Relaxed surfaces of WS4B2 (P3)

Miller indices refer to the conventional cell with roughly a = 8.2 Å, c = 13.4 Å. A slab's termination, or an adsorbate's site, needn't be the most stable one. Unless it was free, the lattice is the bulk crystal's, which may come from another functional.

A (0001) slab (14 B, 28 S and 7 W atoms), relaxed in r2SCAN+rVV10 with the first 21 atoms held:
49
Lattice="8.2193 0 0 -4.1096 7.1181 0 0 0 24.7896" pbc="T T F"
B 4.694 0.677 9.899
B -0.584 1.696 9.893
B 2.349 2.715 9.899
B 5.286 3.726 9.899
B 0 4.745 9.897
B 2.933 5.764 9.893
B -2.349 6.776 9.893
S 6.459 0.344 10.713
S 1.178 1.353 10.713
S 4.11 2.373 10.724
S -1.169 3.389 10.723
S 1.759 4.411 10.723
S 4.692 5.422 10.713
S -0.59 6.436 10.723
S 3.523 0.677 14.241
S 0.581 1.697 14.247
S 5.871 2.713 14.241
S 2.934 3.728 14.241
S 0 4.745 14.242
S -2.931 5.766 14.247
S 2.349 6.773 14.247
S 0 0 7.374
S 2.935 1.018 7.377
S 5.87 2.033 7.377
S 0.589 3.052 7.375
S 3.524 4.067 7.377
S -1.761 5.082 7.375
S 1.172 6.102 7.375
B 4.695 0.678 8.202
B -0.586 1.696 8.197
B 2.349 2.713 8.202
B 5.285 3.727 8.202
B 0 4.745 8.2
B 2.934 5.763 8.197
B -2.348 6.777 8.197
W 0 0 15.831
W 5.284 1.017 15.827
W 2.348 2.034 15.827
W -0.589 3.052 15.83
W 4.697 4.068 15.827
W 1.761 5.082 15.83
W -1.172 6.102 15.83
S 3.523 0.68 17.413
S 0.587 1.696 17.414
S 5.869 2.712 17.413
S 2.936 3.727 17.413
S 0 4.745 17.415
S -2.935 5.762 17.414
S 2.348 6.779 17.414
